Relaxed structures from a DFT study of a Si dangling bond (backed by two O and one Si) near the interface of SiO2 on Si(110)

They can include metastable forms and reference structures, such as a clean host or a free molecule. Learned potentials proposed many of the starting structures, and made any amorphous part.

A reaction's end (H7O73Si152, charge -1), relaxed in r2SCAN:
232
Lattice="10.8886 0 0 0 11.5491 0 -0.1241 0.8352 31.0585" pbc="T T T"
Si 1.522 4.106 0.528
Si 1.497 0.316 0.612
Si 7.926 2.158 0.623
Si 7.965 6.082 0.626
Si 2.871 6.052 0.678
Si 1.438 7.9 0.673
Si 2.726 9.871 0.701
Si 6.627 0.208 0.828
Si 2.902 2.203 0.758
Si 6.674 4.135 0.84
Si 8.071 9.925 0.809
Si 6.693 8.034 0.859
Si 9.506 2.203 2.426
Si 0.035 4.119 2.429
Si 9.523 6.042 2.439
Si 0.017 0.301 2.492
Si -0.003 7.961 2.549
Si 9.545 9.912 2.619
Si 4.076 6.043 2.694
Si 3.998 9.885 2.687
Si 5.348 0.253 2.758
Si 4.051 2.21 2.779
Si 5.405 4.12 2.775
Si 5.388 7.995 2.773
Si 8.191 2.199 4.444
Si 8.194 6.044 4.449
Si 1.3 0.285 4.503
Si 1.292 4.13 4.469
Si 1.303 7.967 4.527
Si 6.821 0.275 4.57
Si 2.643 2.209 4.614
Si 6.84 4.123 4.591
Si 2.66 6.046 4.552
Si 6.835 7.973 4.595
Si 2.643 9.9 4.574
Si 8.186 9.904 4.554
Si 9.506 2.2 6.412
Si 10.857 4.13 6.421
Si 9.502 6.053 6.421
Si -0.026 0.279 6.451
Si 5.432 0.281 6.475
Si 4.064 2.207 6.49
Si 5.44 4.127 6.484
Si 4.064 6.047 6.455
Si -0.027 7.972 6.467
Si 5.434 7.973 6.487
Si 4.063 9.902 6.463
Si 9.513 9.901 6.489
Si 8.144 2.204 8.347
Si 1.353 0.278 8.373
Si 6.782 0.278 8.4
Si 2.71 2.207 8.407
Si 1.345 4.13 8.351
Si 6.785 4.129 8.404
Si 2.714 6.051 8.382
Si 8.142 6.056 8.355
Si 1.353 7.975 8.384
Si 6.779 7.977 8.417
Si 2.716 9.901 8.397
Si 8.142 9.901 8.402
Si -0.014 0.279 10.296
Si 5.428 0.278 10.323
Si 4.067 2.204 10.33
Si 9.515 2.205 10.266
Si -0.016 4.136 10.278
Si 5.429 4.13 10.327
Si 4.069 6.056 10.311
Si 9.509 6.061 10.277
Si -0.006 7.979 10.313
Si 5.432 7.98 10.348
Si 4.067 9.901 10.333
Si 9.517 9.9 10.315
Si 2.693 2.205 12.237
Si 8.157 2.203 12.19
Si 1.343 4.137 12.209
Si 6.804 4.134 12.234
Si 2.71 6.059 12.229
Si 8.164 6.062 12.214
Si 8.169 9.901 12.246
Si 1.337 11.824 12.23
Si 6.802 11.822 12.233
Si 1.344 7.982 12.255
Si 6.796 7.987 12.276
Si 2.704 9.909 12.258
Si 4.075 2.204 14.14
Si 9.533 2.201 14.093
Si -0.008 4.127 14.13
Si 5.431 4.124 14.147
Si 4.1 6.074 14.131
Si 9.515 6.052 14.136
Si 5.434 11.844 14.15
Si -0.003 7.971 14.195
Si 5.425 8.012 14.207
Si 4.059 9.925 14.196
Si 9.513 9.889 14.185
Si -0.014 11.821 14.161
Si 8.229 2.211 16.027
Si 1.393 4.125 16.021
Si 6.818 4.116 16.041
Si 2.722 6.039 16.017
Si 8.103 6.076 16.008
Si 2.757 2.203 16.076
Si 1.36 7.973 16.135
Si 2.694 9.914 16.136
Si 8.098 9.903 16.078
Si 1.35 11.86 16.09
Si 6.809 11.859 16.057
Si 6.713 7.989 16.185
Si 9.669 2.377 17.913
Si 0.025 4.393 17.888
Si 4.047 5.963 17.95
Si 4.137 2.19 18.002
Si 5.498 4.102 17.998
Si 9.217 6.239 18.04
Si 10.755 8.009 17.953
Si 9.475 9.999 17.963
Si 5.462 11.794 17.99
Si -0.023 11.876 18.013
Si 5.262 7.939 18.127
Si 3.987 9.978 18.133
H 8.185 7.305 18.472
H 3.247 2.209 19.204
O 8.583 2.597 19.152
O 0.956 4.409 19.293
O 3.132 5.908 19.316
O 6.419 11.681 19.33
O 6.429 4.098 19.369
O 8.804 5.294 19.376
O 8.597 10.147 19.366
O 0.877 11.671 19.391
O 3.116 10.291 19.519
O 5.974 7.658 19.606
Si 7.993 3.973 19.777
Si 1.899 5.36 20.196
Si 0.31 7.961 20.241
Si 7.448 10.847 20.248
Si 1.763 10.694 20.333
O 1.103 6.639 20.784
O 1.027 9.325 20.767
H 9.857 7.934 20.861
Si 6.066 8.19 21.111
O 6.697 9.678 21.088
O 8.053 11.899 21.32
O 8.198 3.848 21.365
O 2.478 4.53 21.456
O 1.982 11.477 21.728
O 4.596 8.284 21.806
O 6.901 7.179 22.092
O 3.075 2.125 22.397
O 4.936 3.983 22.388
Si 3.331 3.715 22.524
Si 8.685 4.509 22.738
O 9.106 6.082 22.715
Si 7.667 0.818 22.813
Si 2.076 0.982 22.941
O 6.522 1.95 22.863
Si 8.06 7.21 23.235
O 9.972 3.722 23.297
O 0.681 1.656 23.424
Si 6.046 3.383 23.42
Si 4.436 8.347 23.41
O 8.41 8.798 23.424
O 8.989 1.296 23.587
O 7.041 11.117 23.591
O 7.35 4.315 23.663
O 3.197 9.282 23.813
Si 10.2 2.274 23.983
O 4.107 6.864 24.003
O 2.901 4.088 24.057
O 5.818 8.9 24.066
Si 7.246 9.658 24.196
O 2.674 11.789 24.26
H 0.39 9.206 24.47
O 0.772 10.067 24.65
O 7.822 6.793 24.809
Si 2.37 10.282 24.776
O 5.292 3.267 24.861
Si 3.846 3.811 25.35
Si 3.581 6.702 25.529
O 10.137 2.502 25.599
O 1.977 6.964 25.609
O 7.625 9.859 25.76
O 10.269 7.15 25.91
O 9.081 4.864 26.135
O 3.963 5.242 26.114
Si 8.797 6.454 26.057
O 3.194 2.696 26.304
O 2.845 10.057 26.318
H 6.751 12.218 26.258
O 4.327 7.85 26.377
Si 9.465 3.418 26.749
Si 0.791 7.022 26.701
Si 6.798 10.847 26.761
O 5.314 10.271 26.923
Si 4.061 9.292 27.061
O 8.12 2.785 27.408
O 8.11 7.024 27.404
O 1.352 1.288 27.587
O 0.879 5.724 27.637
Si 2.623 2.267 27.737
O 1.015 8.271 27.69
O 10.462 3.569 28.022
O 7.471 10.819 28.234
O 9.848 11.996 28.348
O 2.159 3.605 28.533
O 9.685 9.391 28.502
O 3.73 1.47 28.615
Si 0.784 4.455 28.61
O 3.865 8.927 28.63
O 7.359 4.946 28.705
O 5.917 2.83 28.844
Si 7.439 3.348 28.766
Si 7.401 6.546 28.767
Si 0.523 12.099 28.755
O 5.895 7.144 28.852
Si 0.36 9.153 28.854
O 1.104 10.593 28.923
Si 8.924 10.77 28.885
Si 4.756 8.004 29.625
Si 4.797 2.043 29.686
O 8.292 2.908 30.086
O 8.284 6.981 30.07
O 0.649 1.31 30.183
O 0.55 4.893 30.15
O 0.479 8.487 30.319
O 3.753 7.007 30.419
O 5.526 0.88 30.541
O 8.851 10.86 30.492
O 5.519 8.995 30.645
H 3.536 10.707 30.611
O 4.004 3.023 30.699
H 5.588 5.03 30.769

A reaction's end (H7O73Si152, charge -1), relaxed in r2SCAN:
232
Lattice="10.8886 0 0 0 11.5491 0 -0.1241 0.8352 31.0585" pbc="T T T"
Si 1.515 4.094 0.526
Si 1.502 0.315 0.609
Si 7.927 2.153 0.621
Si 7.962 6.078 0.63
Si 2.86 6.041 0.683
Si 1.435 7.897 0.658
Si 2.725 9.867 0.698
Si 6.625 0.205 0.826
Si 2.905 2.201 0.761
Si 6.674 4.129 0.841
Si 8.071 9.925 0.803
Si 6.691 8.031 0.858
Si 9.502 2.193 2.428
Si 0.029 4.109 2.428
Si 9.52 6.035 2.441
Si 0.015 0.293 2.488
Si -0.005 7.954 2.537
Si 9.542 9.904 2.617
Si 4.069 6.036 2.697
Si 3.994 9.88 2.686
Si 5.346 0.246 2.758
Si 4.051 2.204 2.782
Si 5.402 4.115 2.775
Si 5.384 7.989 2.773
Si 8.185 2.189 4.446
Si 1.295 0.275 4.502
Si 1.287 4.12 4.469
Si 8.19 6.036 4.451
Si 1.298 7.958 4.517
Si 6.817 0.265 4.571
Si 2.638 2.2 4.612
Si 6.836 4.115 4.591
Si 2.654 6.038 4.555
Si 6.829 7.964 4.597
Si 2.638 9.89 4.574
Si 8.182 9.894 4.553
Si 9.5 2.188 6.414
Si 10.851 4.119 6.421
Si 9.497 6.044 6.422
Si 5.426 0.269 6.475
Si 10.857 0.267 6.451
Si 4.058 2.195 6.488
Si 5.434 4.115 6.484
Si 4.058 6.035 6.458
Si 5.427 7.962 6.491
Si 10.858 7.962 6.456
Si 4.056 9.89 6.466
Si 9.507 9.89 6.485
Si 1.344 0.264 8.375
Si 6.775 0.265 8.401
Si 2.702 2.192 8.403
Si 8.139 2.19 8.351
Si 1.337 4.115 8.352
Si 6.779 4.114 8.406
Si 2.706 6.038 8.384
Si 8.135 6.043 8.356
Si 1.345 7.961 8.371
Si 6.771 7.964 8.421
Si 2.708 9.887 8.4
Si 8.135 9.888 8.398
Si 4.056 2.189 10.325
Si 9.505 2.185 10.275
Si -0.025 4.117 10.28
Si 5.419 4.115 10.327
Si 4.059 6.039 10.314
Si 9.504 6.045 10.276
Si -0.009 7.961 10.298
Si 4.057 9.886 10.339
Si 9.511 9.88 10.307
Si -0.021 11.808 10.303
Si 5.417 11.812 10.324
Si 5.421 7.965 10.352
Si 2.683 2.186 12.233
Si 8.14 2.182 12.201
Si 1.334 4.122 12.211
Si 6.789 4.118 12.239
Si 2.701 6.045 12.231
Si 8.151 6.045 12.208
Si 1.334 7.966 12.239
Si 8.161 9.882 12.235
Si 1.332 11.801 12.241
Si 6.789 11.795 12.235
Si 6.785 7.971 12.281
Si 2.702 9.885 12.271
Si 4.085 2.17 14.118
Si 9.527 2.18 14.099
Si -0.03 4.116 14.131
Si 4.075 6.058 14.149
Si 9.504 6.06 14.126
Si 5.418 4.107 14.157
Si -0.001 7.965 14.182
Si 5.419 7.979 14.222
Si 4.034 9.885 14.232
Si 9.503 9.867 14.168
Si -0.025 11.798 14.17
Si 5.427 11.802 14.158
Si 2.768 2.15 16.043
Si 8.231 2.188 16.039
Si 1.456 4.087 15.959
Si 2.678 6.066 16.029
Si 8.096 6.056 16.009
Si 6.808 4.091 16.053
Si 8.103 9.877 16.067
Si 1.336 11.828 16.104
Si 6.814 11.836 16.06
Si 1.229 7.947 16.196
Si 6.708 7.976 16.21
Si 2.642 9.857 16.17
Si 9.543 5.956 17.822
Si 9.665 2.292 17.947
Si 0.176 4.185 17.867
Si 4.114 2.174 17.98
Si 5.455 4.095 17.991
Si 4.005 5.959 17.957
Si 9.457 9.913 17.962
Si -0.022 11.774 18.045
Si 5.455 11.798 17.979
Si 5.223 7.93 18.147
Si 3.982 9.986 18.138
Si 10.761 7.941 18.167
O 8.607 5.409 19.085
H 3.208 2.177 19.169
O 8.601 2.676 19.158
O 0.979 4.358 19.312
O 3.114 5.892 19.333
O 8.53 10.213 19.302
O 6.369 4.07 19.374
O 0.85 11.524 19.425
O 6.367 11.733 19.351
O 3.193 10.367 19.546
O 5.923 7.632 19.626
Si 7.956 4.068 19.695
H 8.112 7.655 19.696
H 8.687 7.829 20.145
Si 1.904 5.33 20.238
Si 7.411 10.874 20.234
Si 1.818 10.635 20.384
Si 0.209 7.938 20.637
O 1.115 6.552 20.902
O 1.276 9.205 20.853
Si 6.057 8.2 21.125
O 6.664 9.696 21.061
O 8.255 4.092 21.264
O 8.058 11.9 21.305
O 2.508 4.425 21.433
O 1.969 11.499 21.745
O 4.591 8.295 21.821
O 6.903 7.219 22.127
O 4.968 4.003 22.375
O 3.167 2.084 22.462
Si 3.376 3.686 22.534
Si 8.718 4.601 22.703
Si 7.696 0.84 22.797
O 6.599 2.015 22.817
O 9.151 6.166 22.762
Si 2.1 0.986 22.967
O 9.972 3.739 23.225
Si 8.079 7.281 23.255
O 0.721 1.715 23.419
Si 6.09 3.425 23.4
Si 4.43 8.364 23.424
O 8.393 8.875 23.447
O 9.044 1.285 23.548
O 7.383 4.372 23.615
O 7.024 11.177 23.595
O 3.178 9.284 23.818
Si 10.216 2.311 23.948
O 4.131 6.878 24.018
H 0.358 9.544 24.012
O 2.945 4.093 24.057
O 5.794 8.96 24.081
Si 7.218 9.72 24.215
O 2.63 11.762 24.293
O 5.346 3.289 24.846
O 7.813 6.851 24.822
O 0.77 9.895 24.805
Si 2.349 10.252 24.811
Si 3.896 3.818 25.348
Si 3.598 6.702 25.54
O 10.127 2.548 25.56
O 1.994 6.939 25.617
O 7.593 9.928 25.777
O 10.265 7.145 25.913
O 9.04 4.881 26.123
O 4.004 5.243 26.119
Si 8.788 6.479 26.06
H 6.659 0.707 26.302
O 3.249 2.692 26.297
O 2.845 10.062 26.346
O 4.331 7.856 26.392
Si 9.457 3.443 26.73
Si 0.792 7.046 26.687
Si 6.763 10.885 26.801
O 5.303 10.265 27.004
Si 4.048 9.284 27.095
O 8.128 2.788 27.404
O 8.106 7.04 27.414
O 1.363 1.306 27.572
Si 2.639 2.282 27.721
O 0.873 5.767 27.66
O 1.018 8.301 27.668
O 10.469 3.592 27.991
O 7.475 10.873 28.254
O 9.861 12.023 28.35
O 2.167 3.628 28.497
O 9.686 9.418 28.497
O 3.729 1.482 28.618
Si 0.789 4.473 28.593
O 7.37 4.946 28.708
O 3.834 8.895 28.656
Si 0.539 12.118 28.746
O 5.925 2.831 28.848
Si 7.448 3.348 28.764
Si 7.402 6.547 28.772
Si 0.363 9.172 28.837
O 5.891 7.132 28.864
O 1.112 10.61 28.918
Si 8.935 10.798 28.888
Si 4.748 7.984 29.639
Si 4.798 2.05 29.687
O 8.298 2.904 30.086
O 0.552 4.872 30.146
O 8.284 6.982 30.077
O 0.672 1.329 30.174
O 0.484 8.496 30.3
O 3.761 6.977 30.439
O 5.518 0.883 30.544
O 8.866 10.875 30.498
H 3.541 10.706 30.614
O 4.004 3.031 30.7
O 5.51 8.985 30.652
H 5.59 5.022 30.769

A reaction's end (H7O73Si152, charge -1), relaxed in r2SCAN:
232
Lattice="10.8886 0 0 0 11.5491 0 -0.1241 0.8352 31.0585" pbc="T T T"
Si 1.526 4.106 0.514
Si 1.503 0.316 0.606
Si 7.934 2.154 0.61
Si 7.97 6.076 0.616
Si 2.91 2.204 0.744
Si 2.872 6.051 0.677
Si 1.439 7.9 0.677
Si 2.73 9.869 0.698
Si 6.633 0.205 0.825
Si 6.68 4.13 0.834
Si 8.077 9.924 0.81
Si 6.7 8.03 0.851
Si 9.51 2.197 2.418
Si 0.04 4.112 2.419
Si 9.528 6.036 2.432
Si 0.024 0.297 2.488
Si 0.002 7.956 2.551
Si 9.552 9.908 2.618
Si 4.081 6.038 2.691
Si 4.004 9.882 2.683
Si 5.354 0.251 2.755
Si 4.054 2.207 2.769
Si 5.411 4.116 2.77
Si 5.394 7.99 2.766
Si 8.196 2.193 4.44
Si 8.2 6.037 4.444
Si 1.306 0.279 4.499
Si 1.297 4.123 4.463
Si 1.31 7.96 4.525
Si 6.826 0.27 4.57
Si 2.649 2.203 4.606
Si 6.845 4.117 4.587
Si 2.666 6.039 4.551
Si 6.84 7.966 4.59
Si 2.65 9.893 4.572
Si 8.191 9.898 4.551
Si -0.02 0.271 6.447
Si 9.511 2.191 6.409
Si -0.026 4.122 6.417
Si 9.508 6.046 6.417
Si 5.439 0.273 6.478
Si 4.071 2.2 6.483
Si 5.448 4.119 6.484
Si 4.07 6.037 6.454
Si -0.02 7.964 6.463
Si 5.44 7.964 6.485
Si 4.07 9.894 6.463
Si 9.518 9.893 6.483
Si 8.153 2.193 8.348
Si 1.35 4.119 8.349
Si 1.358 0.268 8.368
Si 6.789 0.269 8.406
Si 2.716 2.196 8.397
Si 6.793 4.118 8.406
Si 2.719 6.041 8.381
Si 8.15 6.046 8.354
Si 1.358 7.966 8.379
Si 6.785 7.967 8.415
Si 2.722 9.892 8.397
Si 8.149 9.891 8.396
Si 4.072 2.193 10.319
Si 9.524 2.19 10.27
Si -0.008 4.122 10.28
Si 5.435 4.118 10.328
Si 4.074 6.042 10.311
Si 9.521 6.051 10.274
Si 0.008 7.968 10.312
Si 5.431 7.969 10.342
Si 4.07 9.892 10.336
Si 9.525 9.886 10.305
Si -0.004 11.813 10.296
Si 5.433 11.815 10.334
Si 2.703 2.192 12.227
Si 8.158 2.187 12.194
Si 1.353 4.13 12.212
Si 6.808 4.119 12.24
Si 2.722 6.051 12.234
Si 8.162 6.052 12.201
Si 8.172 9.882 12.231
Si 1.352 11.805 12.232
Si 1.348 7.968 12.26
Si 6.795 7.973 12.267
Si 2.722 9.888 12.272
Si 6.805 11.803 12.251
Si 4.098 2.18 14.121
Si 9.545 2.189 14.088
Si -0.029 4.136 14.121
Si 9.524 6.084 14.11
Si 9.532 9.848 14.149
Si -0.024 11.792 14.147
Si 5.443 4.112 14.164
Si 4.092 6.05 14.156
Si 0.057 7.96 14.233
Si 5.43 7.979 14.204
Si 4.06 9.894 14.232
Si 5.451 11.81 14.189
Si 2.696 2.167 15.987
Si 8.252 2.206 16.029
Si 1.426 4.138 15.968
Si 2.677 6.115 16.018
Si 8.129 6.074 16
Si 8.141 9.879 16.046
Si 6.826 4.105 16.078
Si 2.629 9.791 16.132
Si 1.354 11.786 16.056
Si 6.851 11.85 16.102
Si 6.733 7.986 16.181
Si 1.165 7.931 16.325
Si 4.024 2.18 17.897
Si 9.669 2.264 17.942
Si 0.154 4.209 17.904
Si 9.414 5.893 17.942
Si 4.033 5.967 17.94
Si 5.417 4.044 17.991
Si 9.354 10.017 18.041
Si 0.027 11.765 18.005
Si 5.404 11.847 17.97
Si 5.265 7.938 18.115
Si 4.011 9.987 18.065
O 8.345 5.207 19.013
Si 9.742 7.931 19.001
H 3.157 2.18 19.115
O 8.57 2.516 19.166
O 8.315 10.63 19.17
O 1.011 4.345 19.324
O 3.129 5.932 19.322
O 6.241 3.8 19.423
O 0.934 11.599 19.377
O 3.282 10.41 19.506
O 6.072 11.863 19.489
O 5.992 7.68 19.592
Si 7.833 3.857 19.706
H 8.466 7.902 19.795
Si 1.945 5.322 20.219
Si 1.894 10.676 20.3
Si 7.233 11.049 20.256
O 1.333 9.206 20.604
Si 0.333 7.949 20.786
O 1.13 6.534 20.894
Si 6.072 8.242 21.09
O 6.67 9.744 21.05
O 8.2 3.955 21.266
O 7.913 12.023 21.349
O 2.543 4.452 21.435
O 1.988 11.444 21.723
O 4.604 8.302 21.799
O 6.915 7.237 22.073
H 10.568 8.155 22.093
O 3.128 2.076 22.418
O 4.96 3.986 22.424
Si 3.368 3.669 22.539
Si 8.689 4.541 22.67
O 9.114 6.115 22.669
Si 7.639 0.846 22.884
Si 2.084 0.959 22.931
O 6.515 1.98 23.016
O 9.959 3.714 23.21
Si 8.071 7.239 23.217
O 0.693 1.673 23.375
Si 4.44 8.349 23.404
O 8.411 8.826 23.437
Si 6.061 3.441 23.486
O 9.011 1.28 23.593
O 7.378 4.367 23.624
O 7.034 11.121 23.633
O 3.196 9.279 23.809
Si 10.212 2.289 23.943
O 4.104 6.866 23.999
O 2.909 4.059 24.059
O 5.815 8.9 24.071
Si 7.239 9.658 24.223
O 2.636 11.771 24.27
H 0.383 9.156 24.487
O 0.756 10.026 24.638
O 7.832 6.801 24.785
Si 2.351 10.26 24.777
O 5.327 3.39 24.936
Si 3.835 3.841 25.377
Si 3.559 6.732 25.523
O 10.162 2.548 25.555
O 1.96 7.025 25.586
O 7.609 9.846 25.79
O 10.261 7.167 25.909
Si 8.792 6.465 26.046
O 9.08 4.877 26.118
O 3.884 5.273 26.138
O 3.212 2.693 26.311
O 2.826 10.048 26.32
H 6.758 12.219 26.266
O 4.329 7.867 26.367
Si 9.477 3.433 26.726
Si 0.785 7.037 26.694
Si 6.788 10.851 26.78
O 5.294 10.297 26.933
Si 4.051 9.301 27.065
O 8.138 2.787 27.386
O 8.094 7.026 27.389
O 1.353 1.287 27.584
O 0.902 5.72 27.6
Si 2.628 2.261 27.738
O 1.004 8.267 27.705
O 10.473 3.58 28
O 7.461 10.827 28.252
O 9.846 11.998 28.341
O 2.165 3.602 28.528
O 9.675 9.394 28.506
O 3.731 1.461 28.617
Si 0.797 4.463 28.591
O 3.86 8.924 28.63
Si 7.448 3.34 28.746
O 7.353 4.939 28.682
O 5.929 2.808 28.825
Si 7.394 6.539 28.755
O 5.888 7.137 28.844
Si 0.521 12.1 28.753
Si 0.349 9.155 28.864
O 1.098 10.593 28.924
Si 8.921 10.776 28.89
Si 4.756 8.001 29.623
Si 4.806 2.035 29.68
O 8.299 2.908 30.07
O 0.562 4.91 30.128
O 8.282 6.97 30.056
O 0.649 1.312 30.178
O 0.467 8.492 30.329
O 3.755 7.005 30.419
O 5.53 0.874 30.54
O 8.861 10.87 30.496
O 5.527 8.992 30.636
H 3.539 10.701 30.608
O 4.016 3.024 30.688
H 5.595 5.027 30.762

A reaction's end (H7O73Si152, charge -1), relaxed in r2SCAN:
232
Lattice="10.8886 0 0 0 11.5491 0 -0.1241 0.8352 31.0585" pbc="T T T"
Si 1.518 4.093 0.52
Si 1.507 0.314 0.605
Si 7.93 2.151 0.619
Si 7.964 6.077 0.625
Si 2.864 6.039 0.678
Si 1.438 7.895 0.652
Si 2.728 9.864 0.694
Si 6.628 0.204 0.826
Si 2.909 2.2 0.757
Si 6.677 4.127 0.837
Si 6.691 8.03 0.848
Si 8.073 9.923 0.797
Si 9.504 2.193 2.426
Si 0.03 4.109 2.423
Si 9.521 6.034 2.437
Si 0.017 0.292 2.484
Si -0.003 7.953 2.531
Si 9.543 9.903 2.612
Si 4.071 6.036 2.693
Si 3.995 9.879 2.684
Si 5.347 0.245 2.756
Si 4.053 2.204 2.78
Si 5.404 4.115 2.772
Si 5.386 7.989 2.766
Si 8.186 2.189 4.444
Si 8.19 6.036 4.447
Si 1.295 0.275 4.499
Si 1.287 4.121 4.465
Si 1.298 7.958 4.512
Si 8.182 9.894 4.549
Si 6.817 0.265 4.569
Si 2.638 2.2 4.609
Si 6.836 4.115 4.589
Si 2.655 6.038 4.551
Si 6.829 7.964 4.591
Si 2.638 9.89 4.57
Si 10.856 0.268 6.449
Si 9.499 2.189 6.413
Si 10.85 4.12 6.418
Si 9.496 6.044 6.42
Si 5.425 0.27 6.473
Si 4.056 2.196 6.487
Si 5.433 4.116 6.482
Si 4.057 6.036 6.456
Si 5.426 7.963 6.485
Si 10.857 7.962 6.452
Si 4.055 9.891 6.463
Si 9.506 9.89 6.483
Si 8.136 2.191 8.35
Si 1.342 0.266 8.374
Si 6.772 0.267 8.399
Si 2.7 2.194 8.403
Si 1.334 4.117 8.351
Si 6.775 4.116 8.406
Si 2.704 6.04 8.382
Si 8.132 6.044 8.354
Si 1.343 7.963 8.367
Si 6.768 7.966 8.417
Si 2.706 9.889 8.398
Si 8.132 9.89 8.396
Si 4.052 2.192 10.327
Si 9.501 2.188 10.275
Si -0.029 4.12 10.278
Si 5.416 4.117 10.328
Si 4.056 6.042 10.315
Si 9.499 6.047 10.275
Si -0.014 7.964 10.292
Si 5.417 7.968 10.348
Si 4.053 9.89 10.338
Si 9.507 9.884 10.306
Si -0.024 11.812 10.303
Si 5.414 11.815 10.322
Si 2.678 2.19 12.236
Si 8.139 2.187 12.203
Si 1.328 4.126 12.21
Si 6.784 4.12 12.242
Si 2.695 6.048 12.232
Si 8.145 6.047 12.208
Si 1.328 7.969 12.232
Si 8.156 9.888 12.235
Si 1.326 11.806 12.242
Si 6.784 11.802 12.234
Si 6.781 7.976 12.276
Si 2.696 9.889 12.269
Si 4.07 2.176 14.129
Si 9.521 2.187 14.105
Si -0.03 4.122 14.133
Si 4.071 6.062 14.15
Si 9.5 6.062 14.126
Si 5.41 4.11 14.161
Si -0.009 7.97 14.17
Si 5.412 7.985 14.212
Si 4.027 9.892 14.23
Si 9.499 9.875 14.168
Si -0.028 11.805 14.176
Si 5.417 11.81 14.155
Si 8.217 2.194 16.042
Si 1.451 4.107 15.969
Si 2.687 6.082 16.038
Si 8.092 6.053 16.01
Si 2.755 2.159 16.061
Si 6.792 4.097 16.065
Si 8.096 9.887 16.066
Si 1.32 11.833 16.121
Si 6.8 11.84 16.058
Si 1.228 7.956 16.172
Si 6.709 7.979 16.189
Si 2.639 9.863 16.17
Si 9.521 5.982 17.842
Si 9.652 2.319 17.947
Si 0.165 4.209 17.874
Si 4.111 2.177 17.996
Si 5.439 4.112 18.012
Si 4.003 5.988 17.983
Si 9.437 9.909 17.974
Si 5.442 11.79 17.979
Si 10.749 7.953 18.15
Si 3.98 9.966 18.143
Si -0.053 11.784 18.064
Si 5.277 7.934 18.15
O 8.585 2.748 19.139
O 8.573 5.503 19.123
H 3.206 2.173 19.186
O 0.992 4.359 19.307
O 3.087 5.953 19.345
O 8.5 10.122 19.325
O 6.377 11.712 19.335
O 6.356 4.116 19.394
O 0.838 11.533 19.43
O 3.16 10.314 19.54
O 6.092 7.673 19.582
Si 7.946 4.131 19.704
Si 1.88 5.359 20.242
Si 7.406 10.858 20.239
Si 1.788 10.606 20.376
Si 0.115 7.927 20.59
O 1.193 9.194 20.831
O 1.034 6.551 20.889
Si 6.117 8.186 21.108
O 6.656 9.711 21.105
O 8.27 4.114 21.267
O 8.051 11.913 21.284
O 2.509 4.474 21.44
O 1.993 11.471 21.731
O 4.636 8.216 21.784
O 6.989 7.207 22.082
H 10.157 10.215 22.272
O 3.137 2.1 22.421
O 4.965 4.004 22.373
Si 3.37 3.699 22.524
H 10.329 10.901 22.503
Si 8.74 4.593 22.714
Si 7.688 0.838 22.782
O 6.584 2.007 22.801
O 9.199 6.148 22.8
Si 2.108 0.973 22.941
O 9.995 3.72 23.217
Si 8.123 7.274 23.253
O 0.711 1.663 23.41
Si 6.093 3.421 23.392
Si 4.45 8.335 23.385
O 9.026 1.294 23.545
O 8.417 8.868 23.455
O 7.397 4.353 23.614
O 7.032 11.167 23.582
O 3.211 9.279 23.766
Si 10.221 2.294 23.944
O 4.137 6.86 24.002
O 5.814 8.933 24.041
H 0.324 9.752 23.977
O 2.944 4.079 24.056
Si 7.227 9.708 24.201
O 2.663 11.753 24.259
O 5.351 3.281 24.839
O 7.822 6.844 24.815
O 0.809 9.872 24.799
Si 2.383 10.238 24.774
Si 3.901 3.809 25.342
Si 3.614 6.694 25.529
O 10.136 2.534 25.556
O 2.013 6.941 25.616
O 7.589 9.92 25.765
O 10.276 7.132 25.908
O 9.046 4.869 26.113
O 4.014 5.235 26.11
Si 8.798 6.469 26.053
O 3.259 2.684 26.294
O 2.873 10.036 26.309
H 6.662 12.252 26.285
O 4.366 7.843 26.373
Si 9.466 3.434 26.724
Si 0.804 7.044 26.677
Si 6.769 10.884 26.79
O 5.314 10.261 27.008
Si 4.068 9.267 27.077
O 8.139 2.78 27.402
O 8.116 7.029 27.409
O 1.372 1.303 27.568
Si 2.648 2.279 27.718
O 0.889 5.767 27.654
O 1.022 8.302 27.659
O 10.481 3.59 27.982
O 7.486 10.88 28.241
O 9.87 12.023 28.346
O 2.177 3.626 28.493
O 9.691 9.418 28.493
O 3.736 1.478 28.617
Si 0.8 4.472 28.585
O 3.838 8.875 28.636
O 7.381 4.938 28.705
Si 0.548 12.116 28.742
O 5.934 2.825 28.846
Si 7.458 3.34 28.762
Si 7.41 6.539 28.767
Si 0.369 9.171 28.83
O 5.898 7.121 28.859
O 1.12 10.608 28.912
Si 8.941 10.8 28.882
Si 4.753 7.975 29.629
Si 4.805 2.047 29.685
O 8.306 2.898 30.085
O 0.559 4.87 30.139
O 8.29 6.978 30.072
O 0.679 1.326 30.17
O 0.49 8.493 30.292
O 3.765 6.973 30.435
O 5.522 0.88 30.544
O 8.866 10.877 30.491
O 5.512 8.982 30.638
H 3.545 10.702 30.61
O 4.01 3.029 30.697
H 5.593 5.02 30.765
